Relaxed structures from a DFT study of the fcc Rh(111) / fcc Ir(111) junction

They can include metastable forms and reference structures, such as a clean host or a free molecule. Learned potentials proposed many of the starting structures, and made any amorphous part.

The stack (Ir40Rh40), relaxed in r2SCAN under constraints:
80
Lattice="7.152 0 0 -1.0217 7.0786 0 0 0 33" pbc="T T F"
Rh 5.619 0.295 6.5
Rh 1.022 1.18 6.5
Rh 3.576 2.065 6.5
Rh 6.13 2.949 6.5
Rh 1.533 3.834 6.5
Rh 4.087 4.719 6.5
Rh -0.511 5.604 6.5
Rh 2.043 6.489 6.5
Rh 4.087 0.59 8.687
Rh 6.641 1.475 8.687
Rh 2.043 2.36 8.687
Rh 4.598 3.244 8.687
Rh 0 4.129 8.687
Rh 2.554 5.014 8.687
Rh 5.109 5.899 8.687
Rh 0.511 6.784 8.687
Rh 7.149 0.003 10.849
Rh 2.551 0.888 10.849
Rh 5.106 1.772 10.849
Rh 0.508 2.657 10.849
Rh 3.062 3.542 10.849
Rh 5.617 4.427 10.849
Rh 1.019 5.312 10.849
Rh 3.573 6.197 10.849
Rh 5.616 0.296 13.048
Rh 1.019 1.181 13.048
Rh 3.573 2.066 13.048
Rh 6.127 2.951 13.048
Rh 1.529 3.836 13.048
Rh 4.084 4.721 13.048
Rh -0.514 5.605 13.048
Rh 2.04 6.49 13.048
Rh 4.084 0.592 15.244
Rh 6.638 1.477 15.244
Rh 2.041 2.362 15.244
Rh 4.595 3.247 15.244
Rh -0.003 4.132 15.244
Rh 2.552 5.017 15.244
Rh 5.106 5.901 15.244
Rh 0.508 6.786 15.244
Ir 7.15 0.003 17.451
Ir 2.553 0.887 17.451
Ir 5.107 1.772 17.451
Ir 0.509 2.657 17.451
Ir 3.064 3.542 17.451
Ir 5.618 4.427 17.451
Ir 1.02 5.312 17.451
Ir 3.574 6.196 17.451
Ir 5.618 0.298 19.668
Ir 1.021 1.183 19.668
Ir 3.575 2.067 19.668
Ir 6.129 2.952 19.668
Ir 1.531 3.837 19.668
Ir 4.086 4.722 19.668
Ir -0.512 5.607 19.668
Ir 2.042 6.492 19.668
Ir 4.085 0.593 21.903
Ir 6.639 1.478 21.903
Ir 2.042 2.363 21.903
Ir 4.596 3.248 21.903
Ir -0.002 4.133 21.903
Ir 2.552 5.017 21.903
Ir 5.107 5.902 21.903
Ir 0.509 6.787 21.903
Ir 7.15 0.004 24.108
Ir 2.552 0.888 24.108
Ir 5.107 1.773 24.108
Ir 0.509 2.658 24.108
Ir 3.063 3.543 24.108
Ir 5.617 4.428 24.108
Ir 1.02 5.313 24.108
Ir 3.574 6.197 24.108
Ir 5.617 0.299 26.334
Ir 1.02 1.183 26.334
Ir 3.574 2.068 26.334
Ir 6.128 2.953 26.334
Ir 1.531 3.838 26.334
Ir 4.085 4.723 26.334
Ir -0.513 5.608 26.334
Ir 2.041 6.492 26.334

The stack (Ir40Rh40), relaxed in r2SCAN under constraints:
80
Lattice="7.152 0 0 -1.0217 7.0786 0 0 0 33" pbc="T T F"
Rh 5.619 0.295 6.5
Rh 1.022 1.18 6.5
Rh 3.576 2.065 6.5
Rh 6.13 2.949 6.5
Rh 1.533 3.834 6.5
Rh 4.087 4.719 6.5
Rh -0.511 5.604 6.5
Rh 2.043 6.489 6.5
Rh 4.087 0.59 8.687
Rh 6.641 1.475 8.687
Rh 2.043 2.36 8.687
Rh 4.598 3.244 8.687
Rh 0 4.129 8.687
Rh 2.554 5.014 8.687
Rh 5.109 5.899 8.687
Rh 0.511 6.784 8.687
Rh 7.15 0 10.842
Rh 2.553 0.885 10.842
Rh 5.107 1.77 10.842
Rh 0.509 2.655 10.842
Rh 3.063 3.54 10.842
Rh 5.618 4.424 10.842
Rh 1.02 5.309 10.842
Rh 3.574 6.194 10.842
Rh 5.617 0.295 13.048
Rh 1.019 1.18 13.048
Rh 3.573 2.065 13.048
Rh 6.127 2.95 13.048
Rh 1.53 3.834 13.048
Rh 4.084 4.719 13.048
Rh -0.514 5.604 13.048
Rh 2.041 6.489 13.048
Rh 2.552 0.883 15.252
Rh 5.107 1.768 15.252
Rh 0.509 2.653 15.252
Rh 3.063 3.537 15.252
Rh 5.618 4.422 15.252
Rh 1.02 5.307 15.252
Rh 3.574 6.192 15.252
Rh 6.128 7.077 15.252
Ir 4.084 0.589 17.45
Ir 6.639 1.474 17.45
Ir 2.041 2.359 17.45
Ir 4.595 3.243 17.45
Ir -0.003 4.128 17.45
Ir 2.552 5.013 17.45
Ir 5.106 5.898 17.45
Ir 0.508 6.783 17.45
Ir 5.617 0.294 19.67
Ir 1.019 1.179 19.67
Ir 3.574 2.064 19.67
Ir 6.128 2.949 19.67
Ir 1.53 3.833 19.67
Ir 4.085 4.718 19.67
Ir -0.513 5.603 19.67
Ir 2.041 6.488 19.67
Ir 2.552 0.883 21.903
Ir 5.107 1.767 21.903
Ir 0.509 2.652 21.903
Ir 3.063 3.537 21.903
Ir 5.618 4.422 21.903
Ir 1.02 5.307 21.903
Ir 3.574 6.192 21.903
Ir 6.128 7.076 21.903
Ir 4.085 0.588 24.108
Ir 6.639 1.473 24.108
Ir 2.042 2.358 24.108
Ir 4.596 3.242 24.108
Ir -0.002 4.127 24.108
Ir 2.552 5.012 24.108
Ir 5.107 5.897 24.108
Ir 0.509 6.782 24.108
Ir 5.618 0.293 26.335
Ir 1.02 1.178 26.335
Ir 3.574 2.063 26.335
Ir 6.128 2.948 26.335
Ir 1.531 3.832 26.335
Ir 4.085 4.717 26.335
Ir -0.513 5.602 26.335
Ir 2.042 6.487 26.335

The stack (Ir40Rh40), relaxed in r2SCAN under constraints:
80
Lattice="7.152 0 0 -1.0217 7.0786 0 0 0 33" pbc="T T F"
Rh 5.619 0.295 6.5
Rh 1.022 1.18 6.5
Rh 3.576 2.065 6.5
Rh 6.13 2.949 6.5
Rh 1.533 3.834 6.5
Rh 4.087 4.719 6.5
Rh -0.511 5.604 6.5
Rh 2.043 6.489 6.5
Rh 4.087 0.59 8.687
Rh 6.641 1.475 8.687
Rh 2.043 2.36 8.687
Rh 4.598 3.244 8.687
Rh 0 4.129 8.687
Rh 2.554 5.014 8.687
Rh 5.109 5.899 8.687
Rh 0.511 6.784 8.687
Rh 7.15 0.002 10.852
Rh 2.553 0.886 10.852
Rh 5.107 1.771 10.852
Rh 0.509 2.656 10.852
Rh 3.064 3.541 10.852
Rh 5.618 4.426 10.852
Rh 1.02 5.311 10.852
Rh 3.574 6.195 10.852
Rh 5.617 0.295 13.041
Rh 1.019 1.18 13.041
Rh 3.574 2.064 13.041
Rh 6.128 2.949 13.042
Rh 1.53 3.834 13.041
Rh 4.085 4.719 13.042
Rh -0.513 5.604 13.041
Rh 2.041 6.489 13.041
Rh 4.084 0.592 15.249
Rh 6.639 1.477 15.249
Rh 2.041 2.361 15.249
Rh 4.595 3.246 15.249
Rh -0.002 4.131 15.249
Rh 2.552 5.016 15.249
Rh 5.106 5.901 15.249
Rh 0.508 6.785 15.249
Ir 5.616 0.299 17.461
Ir 1.018 1.183 17.461
Ir 3.573 2.068 17.461
Ir 6.127 2.953 17.461
Ir 1.529 3.838 17.461
Ir 4.084 4.723 17.461
Ir -0.514 5.608 17.461
Ir 2.04 6.492 17.461
Ir 7.149 0.004 19.673
Ir 2.551 0.889 19.673
Ir 5.105 1.774 19.673
Ir 0.508 2.659 19.673
Ir 3.062 3.544 19.673
Ir 5.616 4.428 19.673
Ir 1.018 5.313 19.673
Ir 3.573 6.198 19.673
Ir 4.084 0.593 21.908
Ir 6.638 1.478 21.908
Ir 2.04 2.363 21.908
Ir 4.595 3.248 21.908
Ir -0.003 4.133 21.908
Ir 2.551 5.018 21.908
Ir 5.106 5.902 21.908
Ir 0.508 6.787 21.908
Ir 5.617 0.298 24.113
Ir 1.019 1.183 24.113
Ir 3.573 2.068 24.113
Ir 6.127 2.953 24.113
Ir 1.53 3.837 24.113
Ir 4.084 4.722 24.113
Ir -0.514 5.607 24.113
Ir 2.041 6.492 24.113
Ir 7.149 0.003 26.339
Ir 2.551 0.888 26.339
Ir 5.106 1.773 26.339
Ir 0.508 2.658 26.339
Ir 3.062 3.542 26.339
Ir 5.617 4.427 26.339
Ir 1.019 5.312 26.339
Ir 3.573 6.197 26.339

The stack (Ir40Rh40), relaxed in r2SCAN under constraints:
80
Lattice="7.152 0 0 -1.0217 7.0786 0 0 0 33" pbc="T T F"
Rh 5.619 0.295 6.5
Rh 1.022 1.18 6.5
Rh 3.576 2.065 6.5
Rh 6.13 2.949 6.5
Rh 1.533 3.834 6.5
Rh 4.087 4.719 6.5
Rh -0.511 5.604 6.5
Rh 2.043 6.489 6.5
Rh 4.087 0.59 8.687
Rh 6.641 1.475 8.687
Rh 2.043 2.36 8.687
Rh 4.598 3.244 8.687
Rh 0 4.129 8.687
Rh 2.554 5.014 8.687
Rh 5.109 5.899 8.687
Rh 0.511 6.784 8.687
Rh 7.15 0.001 10.841
Rh 2.553 0.885 10.841
Rh 5.107 1.77 10.841
Rh 0.509 2.655 10.841
Rh 3.063 3.54 10.841
Rh 5.618 4.425 10.841
Rh 1.02 5.31 10.841
Rh 3.574 6.194 10.841
Rh 5.617 0.295 13.047
Rh 1.019 1.18 13.047
Rh 3.574 2.065 13.047
Rh 6.128 2.95 13.047
Rh 1.53 3.834 13.047
Rh 4.084 4.719 13.047
Rh -0.513 5.604 13.047
Rh 2.041 6.489 13.047
Rh 7.151 0 15.241
Rh 2.553 0.885 15.241
Rh 5.107 1.77 15.241
Rh 0.509 2.655 15.241
Rh 3.064 3.54 15.241
Rh 5.618 4.424 15.241
Rh 1.02 5.309 15.241
Rh 3.575 6.194 15.241
Ir 4.084 0.59 17.448
Ir 6.638 1.475 17.448
Ir 2.041 2.36 17.448
Ir 4.595 3.245 17.448
Ir -0.003 4.13 17.448
Ir 2.551 5.015 17.448
Ir 5.106 5.899 17.448
Ir 0.508 6.784 17.448
Ir 7.15 0 19.674
Ir 2.552 0.885 19.674
Ir 5.106 1.77 19.674
Ir 0.509 2.655 19.674
Ir 3.063 3.539 19.674
Ir 5.617 4.424 19.674
Ir 1.019 5.309 19.674
Ir 3.574 6.194 19.674
Ir 5.617 0.296 21.901
Ir 1.019 1.181 21.901
Ir 3.573 2.066 21.901
Ir 6.127 2.951 21.901
Ir 1.53 3.835 21.901
Ir 4.084 4.72 21.901
Ir -0.514 5.605 21.901
Ir 2.041 6.49 21.901
Ir 4.085 0.59 24.108
Ir 6.639 1.475 24.108
Ir 2.041 2.36 24.108
Ir 4.596 3.245 24.108
Ir -0.002 4.13 24.108
Ir 2.552 5.015 24.108
Ir 5.106 5.899 24.108
Ir 0.509 6.784 24.108
Ir 7.15 0.001 26.335
Ir 2.552 0.885 26.335
Ir 5.106 1.77 26.335
Ir 0.509 2.655 26.335
Ir 3.063 3.54 26.335
Ir 5.617 4.425 26.335
Ir 1.02 5.309 26.335
Ir 3.574 6.194 26.335

The stack (Ir40Rh40), relaxed in r2SCAN under constraints:
80
Lattice="7.152 0 0 -1.0217 7.0786 0 0 0 33" pbc="T T F"
Rh 5.619 0.295 6.5
Rh 1.022 1.18 6.5
Rh 3.576 2.065 6.5
Rh 6.13 2.949 6.5
Rh 1.533 3.834 6.5
Rh 4.087 4.719 6.5
Rh -0.511 5.604 6.5
Rh 2.043 6.489 6.5
Rh 4.087 0.59 8.687
Rh 6.641 1.475 8.687
Rh 2.043 2.36 8.687
Rh 4.598 3.244 8.687
Rh 0 4.129 8.687
Rh 2.554 5.014 8.687
Rh 5.109 5.899 8.687
Rh 0.511 6.784 8.687
Rh 7.149 0.002 10.848
Rh 2.551 0.887 10.848
Rh 5.106 1.772 10.848
Rh 0.508 2.656 10.848
Rh 3.062 3.541 10.848
Rh 5.617 4.426 10.848
Rh 1.019 5.311 10.848
Rh 3.573 6.196 10.848
Rh 5.617 0.297 13.048
Rh 1.019 1.182 13.048
Rh 3.573 2.067 13.048
Rh 6.128 2.951 13.048
Rh 1.53 3.836 13.048
Rh 4.084 4.721 13.048
Rh -0.514 5.606 13.048
Rh 2.041 6.491 13.048
Rh 4.083 0.593 15.249
Rh 6.638 1.477 15.249
Rh 2.04 2.362 15.249
Rh 4.594 3.247 15.249
Rh -0.004 4.132 15.249
Rh 2.551 5.017 15.249
Rh 5.105 5.902 15.249
Rh 0.507 6.786 15.249
Ir 7.15 0.003 17.441
Ir 2.552 0.888 17.441
Ir 5.107 1.773 17.441
Ir 0.509 2.658 17.441
Ir 3.063 3.543 17.441
Ir 5.618 4.427 17.441
Ir 1.02 5.312 17.441
Ir 3.574 6.197 17.441
Ir 5.618 0.298 19.673
Ir 1.02 1.183 19.673
Ir 3.574 2.068 19.673
Ir 6.128 2.953 19.673
Ir 1.531 3.838 19.673
Ir 4.085 4.722 19.673
Ir -0.513 5.607 19.673
Ir 2.042 6.492 19.673
Ir -0.001 0.003 21.917
Ir 2.553 0.888 21.917
Ir 5.107 1.773 21.917
Ir 0.51 2.658 21.917
Ir 3.064 3.543 21.917
Ir 5.618 4.428 21.917
Ir 1.021 5.312 21.917
Ir 3.575 6.197 21.917
Ir 4.086 0.593 24.112
Ir 6.64 1.478 24.112
Ir 2.042 2.363 24.112
Ir 4.596 3.248 24.112
Ir -0.001 4.133 24.112
Ir 2.553 5.017 24.112
Ir 5.107 5.902 24.112
Ir 0.51 6.787 24.112
Ir 5.618 0.298 26.338
Ir 1.02 1.183 26.338
Ir 3.575 2.068 26.338
Ir 6.129 2.953 26.338
Ir 1.531 3.838 26.338
Ir 4.086 4.722 26.338
Ir -0.512 5.607 26.338
Ir 2.042 6.492 26.338

The stack (Ir40Rh40), relaxed in r2SCAN under constraints:
80
Lattice="7.152 0 0 -1.0217 7.0786 0 0 0 33" pbc="T T F"
Rh 5.619 0.295 6.5
Rh 1.022 1.18 6.5
Rh 3.576 2.065 6.5
Rh 6.13 2.949 6.5
Rh 1.533 3.834 6.5
Rh 4.087 4.719 6.5
Rh -0.511 5.604 6.5
Rh 2.043 6.489 6.5
Rh 4.087 0.59 8.687
Rh 6.641 1.475 8.687
Rh 2.043 2.36 8.687
Rh 4.598 3.244 8.687
Rh 0 4.129 8.687
Rh 2.554 5.014 8.687
Rh 5.109 5.899 8.687
Rh 0.511 6.784 8.687
Rh 7.15 0.001 10.85
Rh 2.553 0.885 10.85
Rh 5.107 1.77 10.85
Rh 0.509 2.655 10.85
Rh 3.064 3.54 10.85
Rh 5.618 4.425 10.85
Rh 1.02 5.31 10.85
Rh 3.574 6.194 10.85
Rh 5.617 0.295 13.038
Rh 1.02 1.18 13.038
Rh 3.574 2.065 13.038
Rh 6.128 2.95 13.038
Rh 1.53 3.835 13.038
Rh 4.085 4.719 13.038
Rh -0.513 5.604 13.038
Rh 2.041 6.489 13.038
Rh 4.085 0.592 15.25
Rh 6.639 1.476 15.25
Rh 2.041 2.361 15.25
Rh 4.596 3.246 15.25
Rh -0.002 4.131 15.25
Rh 2.552 5.016 15.25
Rh 5.107 5.901 15.25
Rh 0.509 6.785 15.25
Ir 5.616 0.298 17.446
Ir 1.018 1.183 17.446
Ir 3.572 2.068 17.446
Ir 6.127 2.952 17.446
Ir 1.529 3.837 17.446
Ir 4.083 4.722 17.446
Ir -0.514 5.607 17.446
Ir 2.04 6.492 17.446
Ir 7.149 0.004 19.672
Ir 2.551 0.889 19.672
Ir 5.105 1.774 19.672
Ir 0.508 2.659 19.672
Ir 3.062 3.543 19.672
Ir 5.616 4.428 19.672
Ir 1.018 5.313 19.672
Ir 3.573 6.198 19.672
Ir 5.615 0.299 21.918
Ir 1.017 1.184 21.918
Ir 3.572 2.069 21.918
Ir 6.126 2.954 21.918
Ir 1.528 3.838 21.918
Ir 4.082 4.723 21.918
Ir -0.515 5.608 21.918
Ir 2.039 6.493 21.918
Ir 4.083 0.594 24.113
Ir 6.637 1.479 24.113
Ir 2.039 2.364 24.113
Ir 4.594 3.249 24.113
Ir -0.004 4.133 24.113
Ir 2.55 5.018 24.113
Ir 5.104 5.903 24.113
Ir 0.507 6.788 24.113
Ir 7.148 0.004 26.339
Ir 2.55 0.889 26.339
Ir 5.104 1.774 26.339
Ir 0.507 2.659 26.339
Ir 3.061 3.544 26.339
Ir 5.615 4.428 26.339
Ir 1.018 5.313 26.339
Ir 3.572 6.198 26.339

The stack (Ir40Rh40), relaxed in r2SCAN under constraints:
80
Lattice="7.152 0 0 -1.0217 7.0786 0 0 0 33" pbc="T T F"
Rh 5.619 0.295 6.5
Rh 1.022 1.18 6.5
Rh 3.576 2.065 6.5
Rh 6.13 2.949 6.5
Rh 1.533 3.834 6.5
Rh 4.087 4.719 6.5
Rh -0.511 5.604 6.5
Rh 2.043 6.489 6.5
Rh 4.087 0.59 8.687
Rh 6.641 1.475 8.687
Rh 2.043 2.36 8.687
Rh 4.598 3.244 8.687
Rh 0 4.129 8.687
Rh 2.554 5.014 8.687
Rh 5.109 5.899 8.687
Rh 0.511 6.784 8.687
Rh 2.552 0.89 10.85
Rh 0.507 2.657 10.847
Rh 5.618 4.425 10.849
Rh 3.576 6.196 10.847
Rh 7.149 0.002 10.851
Rh 5.107 1.772 10.85
Rh 3.062 3.543 10.851
Rh 1.019 5.31 10.851
Rh 5.615 0.302 13.045
Rh 3.581 2.067 13.043
Rh 6.127 2.952 13.05
Rh 1.022 1.178 13.054
Rh 1.535 3.832 13.053
Rh 4.082 4.721 13.054
Rh -0.516 5.61 13.051
Rh 2.038 6.489 13.055
Rh 4.085 0.592 15.243
Rh 2.041 2.363 15.243
Rh 4.584 3.245 15.247
Rh 0.001 4.131 15.243
Ir 2.55 5.026 15.25
Rh 5.105 5.904 15.243
Ir 0.508 6.774 15.245
Rh 6.648 1.477 15.251
Ir 0 0.005 17.447
Ir 3.061 3.547 17.448
Ir 1.024 5.312 17.446
Rh 2.55 0.891 17.455
Ir 5.11 1.771 17.451
Ir 0.503 2.658 17.46
Rh 5.62 4.422 17.462
Ir 3.58 6.195 17.453
Ir 5.615 0.296 19.667
Ir 1.02 1.182 19.671
Ir 3.58 2.071 19.671
Ir 6.129 2.951 19.672
Ir 1.529 3.832 19.665
Ir 4.084 4.722 19.671
Ir -0.509 5.611 19.671
Ir 2.043 6.491 19.67
Ir 4.084 0.592 21.905
Ir 6.641 1.479 21.9
Ir 2.042 2.362 21.904
Ir 4.595 3.247 21.902
Ir -0.002 4.133 21.903
Ir 2.553 5.018 21.899
Ir 5.106 5.902 21.904
Ir 0.508 6.786 21.901
Ir 7.15 0.004 24.108
Ir 2.552 0.888 24.108
Ir 5.107 1.773 24.108
Ir 0.509 2.658 24.108
Ir 3.063 3.543 24.108
Ir 5.617 4.428 24.108
Ir 1.02 5.313 24.108
Ir 3.574 6.197 24.108
Ir 5.617 0.299 26.334
Ir 1.02 1.183 26.334
Ir 3.574 2.068 26.334
Ir 6.128 2.953 26.334
Ir 1.531 3.838 26.334
Ir 4.085 4.723 26.334
Ir -0.513 5.608 26.334
Ir 2.041 6.492 26.334

The stack (Ir40Rh40), relaxed in r2SCAN under constraints:
80
Lattice="7.152 0 0 -1.0217 7.0786 0 0 0 33" pbc="T T F"
Rh 5.619 0.295 6.5
Rh 1.022 1.18 6.5
Rh 3.576 2.065 6.5
Rh 6.13 2.949 6.5
Rh 1.533 3.834 6.5
Rh 4.087 4.719 6.5
Rh -0.511 5.604 6.5
Rh 2.043 6.489 6.5
Rh 4.087 0.59 8.687
Rh 6.641 1.475 8.687
Rh 2.043 2.36 8.687
Rh 4.598 3.244 8.687
Rh 0 4.129 8.687
Rh 2.554 5.014 8.687
Rh 5.109 5.899 8.687
Rh 0.511 6.784 8.687
Rh 0 0.002 10.847
Rh 0.509 2.658 10.849
Rh 3.061 3.544 10.849
Rh 5.616 4.429 10.848
Rh 2.553 0.888 10.851
Rh 5.106 1.771 10.851
Rh 1.019 5.312 10.85
Rh 3.572 6.193 10.85
Rh 6.133 2.953 13.049
Rh 1.534 3.841 13.047
Rh 4.088 4.714 13.048
Rh -0.511 5.6 13.046
Rh 5.617 0.298 13.056
Rh 1.008 1.183 13.053
Rh 3.57 2.065 13.05
Rh 2.044 6.495 13.056
Ir 4.088 0.59 15.243
Ir 6.635 1.484 15.245
Rh 2.051 2.356 15.248
Rh 4.601 3.239 15.241
Rh -0.001 4.124 15.246
Rh 2.555 5.02 15.248
Rh 5.097 5.915 15.244
Rh 0.5 6.786 15.249
Rh 5.11 1.771 17.45
Ir 0.515 2.65 17.448
Ir 0.005 0.002 17.452
Ir 2.561 0.889 17.451
Ir 3.055 3.554 17.455
Rh 5.614 4.433 17.457
Ir 1.015 5.306 17.455
Ir 3.568 6.197 17.452
Ir 5.62 0.292 19.668
Ir 1.016 1.184 19.667
Ir 3.576 2.072 19.669
Ir 6.131 2.953 19.675
Ir 1.527 3.839 19.668
Ir 4.087 4.716 19.67
Ir -0.511 5.607 19.673
Ir 2.045 6.496 19.665
Ir 4.085 0.594 21.902
Ir 6.638 1.479 21.902
Ir 2.042 2.362 21.901
Ir 4.597 3.246 21.903
Ir -0.002 4.131 21.904
Ir 2.555 5.018 21.902
Ir 5.107 5.903 21.9
Ir 0.509 6.786 21.901
Ir 7.15 0.004 24.108
Ir 2.552 0.888 24.108
Ir 5.107 1.773 24.108
Ir 0.509 2.658 24.108
Ir 3.063 3.543 24.108
Ir 5.617 4.428 24.108
Ir 1.02 5.313 24.108
Ir 3.574 6.197 24.108
Ir 5.617 0.299 26.334
Ir 1.02 1.183 26.334
Ir 3.574 2.068 26.334
Ir 6.128 2.953 26.334
Ir 1.531 3.838 26.334
Ir 4.085 4.723 26.334
Ir -0.513 5.608 26.334
Ir 2.041 6.492 26.334

The stack (Ir40Rh40), relaxed in r2SCAN under constraints:
80
Lattice="7.152 0 0 -1.0217 7.0786 0 0 0 33" pbc="T T F"
Rh 5.619 0.295 6.5
Rh 1.022 1.18 6.5
Rh 3.576 2.065 6.5
Rh 6.13 2.949 6.5
Rh 1.533 3.834 6.5
Rh 4.087 4.719 6.5
Rh -0.511 5.604 6.5
Rh 2.043 6.489 6.5
Rh 4.087 0.59 8.687
Rh 6.641 1.475 8.687
Rh 2.043 2.36 8.687
Rh 4.598 3.244 8.687
Rh 0 4.129 8.687
Rh 2.554 5.014 8.687
Rh 5.109 5.899 8.687
Rh 0.511 6.784 8.687
Rh 7.15 0.003 10.849
Rh 2.55 0.885 10.849
Rh 5.107 1.773 10.849
Rh 0.511 2.657 10.849
Rh 3.062 3.542 10.85
Rh 3.572 6.197 10.848
Rh 5.617 4.429 10.851
Rh 1.017 5.309 10.851
Rh 1.013 1.183 13.046
Rh 6.129 2.956 13.05
Rh 1.526 3.838 13.049
Rh -0.51 5.614 13.049
Rh 5.614 0.292 13.052
Rh 3.577 2.064 13.057
Rh 4.087 4.713 13.05
Rh 2.044 6.493 13.053
Ir 4.085 0.598 15.236
Rh 2.049 2.357 15.243
Rh -0.005 4.135 15.244
Rh 2.555 5.017 15.247
Rh 5.103 5.906 15.245
Rh 0.517 6.783 15.248
Rh 6.633 1.48 15.252
Ir 4.591 3.246 15.25
Ir 5.105 1.771 17.446
Ir 5.622 4.421 17.448
Ir 0.004 0.002 17.455
Rh 2.547 0.888 17.454
Ir 0.51 2.66 17.456
Ir 3.064 3.547 17.452
Ir 1.017 5.307 17.455
Rh 3.577 6.199 17.454
Ir 5.616 0.298 19.67
Ir 1.018 1.184 19.673
Ir 3.577 2.064 19.668
Ir 6.131 2.954 19.67
Ir 1.536 3.836 19.665
Ir 4.087 4.72 19.672
Ir -0.513 5.613 19.664
Ir 2.041 6.49 19.675
Ir 4.085 0.593 21.903
Ir 6.638 1.476 21.9
Ir 2.042 2.363 21.902
Ir 4.594 3.246 21.901
Ir -0.002 4.133 21.905
Ir 2.553 5.019 21.9
Ir 5.107 5.901 21.903
Ir 0.511 6.788 21.901
Ir 7.15 0.004 24.108
Ir 2.552 0.888 24.108
Ir 5.107 1.773 24.108
Ir 0.509 2.658 24.108
Ir 3.063 3.543 24.108
Ir 5.617 4.428 24.108
Ir 1.02 5.313 24.108
Ir 3.574 6.197 24.108
Ir 5.617 0.299 26.334
Ir 1.02 1.183 26.334
Ir 3.574 2.068 26.334
Ir 6.128 2.953 26.334
Ir 1.531 3.838 26.334
Ir 4.085 4.723 26.334
Ir -0.513 5.608 26.334
Ir 2.041 6.492 26.334

One of the parted halves (Rh40), relaxed in r2SCAN with the first 16 atoms held:
40
Lattice="7.152 0 0 -1.0217 7.0786 0 0 0 33" pbc="T T F"
Rh 5.619 0.295 6.5
Rh 1.022 1.18 6.5
Rh 3.576 2.065 6.5
Rh 6.13 2.949 6.5
Rh 1.533 3.834 6.5
Rh 4.087 4.719 6.5
Rh -0.511 5.604 6.5
Rh 2.043 6.489 6.5
Rh 4.087 0.59 8.687
Rh 6.641 1.475 8.687
Rh 2.043 2.36 8.687
Rh 4.598 3.244 8.687
Rh 0 4.129 8.687
Rh 2.554 5.014 8.687
Rh 5.109 5.899 8.687
Rh 0.511 6.784 8.687
Rh -0.001 0.001 10.864
Rh 2.553 0.886 10.864
Rh 5.108 1.771 10.864
Rh 0.51 2.655 10.864
Rh 3.064 3.54 10.863
Rh 5.618 4.425 10.864
Rh 1.021 5.31 10.864
Rh 3.575 6.194 10.864
Rh 5.617 0.296 13.046
Rh 1.02 1.181 13.046
Rh 3.574 2.066 13.046
Rh 6.128 2.951 13.046
Rh 1.53 3.836 13.046
Rh 4.084 4.721 13.046
Rh -0.513 5.605 13.046
Rh 2.041 6.49 13.046
Rh 4.084 0.589 15.188
Rh 6.638 1.473 15.188
Rh 2.041 2.358 15.188
Rh 4.595 3.243 15.188
Rh -0.003 4.128 15.188
Rh 2.552 5.013 15.188
Rh 5.106 5.898 15.188
Rh 0.508 6.782 15.188

One of the parted halves (Ir40), relaxed in r2SCAN with the first 16 atoms held:
40
Lattice="7.152 0 0 -1.0217 7.0786 0 0 0 33" pbc="T T F"
Ir 7.15 0.004 24.108
Ir 2.552 0.888 24.108
Ir 5.107 1.773 24.108
Ir 0.509 2.658 24.108
Ir 3.063 3.543 24.108
Ir 5.617 4.428 24.108
Ir 1.02 5.313 24.108
Ir 3.574 6.197 24.108
Ir 5.617 0.299 26.334
Ir 1.02 1.183 26.334
Ir 3.574 2.068 26.334
Ir 6.128 2.953 26.334
Ir 1.531 3.838 26.334
Ir 4.085 4.723 26.334
Ir -0.513 5.608 26.334
Ir 2.041 6.492 26.334
Ir 7.148 0.004 17.493
Ir 2.55 0.889 17.492
Ir 5.105 1.774 17.492
Ir 0.507 2.659 17.492
Ir 3.062 3.543 17.492
Ir 5.616 4.429 17.492
Ir 1.018 5.313 17.492
Ir 3.571 6.198 17.492
Ir 5.617 0.299 19.672
Ir 1.019 1.184 19.672
Ir 3.574 2.069 19.672
Ir 6.128 2.953 19.672
Ir 1.53 3.838 19.672
Ir 4.085 4.723 19.672
Ir -0.513 5.608 19.672
Ir 2.041 6.492 19.672
Ir 4.085 0.594 21.894
Ir 6.639 1.478 21.894
Ir 2.041 2.363 21.894
Ir 4.595 3.248 21.894
Ir -0.002 4.133 21.894
Ir 2.552 5.018 21.894
Ir 5.106 5.903 21.894
Ir 0.509 6.788 21.894
